Relaxed crystal structures

Ca8Bi4H2O (I4/mmm), relaxed in r2SCAN+rVV10:
{"group": "I4/mmm", "cell": {"a": 4.672, "c": 34}, "sites": [["Ca", "4c", 0, 0.5, 0], ["Ca", "4d", 0, 0.5, 0.25], ["Ca", "4e", 0, 0, 0.0811], ["Ca", "4e", 0, 0, 0.3384], ["Bi", "4e", 0, 0, 0.1779], ["Bi", "4e", 0, 0, 0.432], ["O", "2a", 0, 0, 0], ["H", "4e", 0, 0, 0.2713]]}

Ca6MoO8 (Fm-3m), relaxed in r2SCAN+rVV10:
{"group": "Fm-3m", "cell": {"a": 9.435}, "sites": [["Ca", "24d", 0, 0.25, 0.25], ["Mo", "4a", 0, 0, 0], ["O", "8c", 0.25, 0.25, 0.25], ["O", "24e", 0.2196, 0, 0]]}

Ca6SnO8 (Fm-3m), no spin, relaxed in r2SCAN+rVV10:
{"group": "Fm-3m", "cell": {"a": 9.491}, "sites": [["Ca", "24d", 0, 0.25, 0.25], ["Sn", "4a", 0, 0, 0], ["O", "8c", 0.25, 0.25, 0.25], ["O", "24e", 0.2212, 0, 0]]}
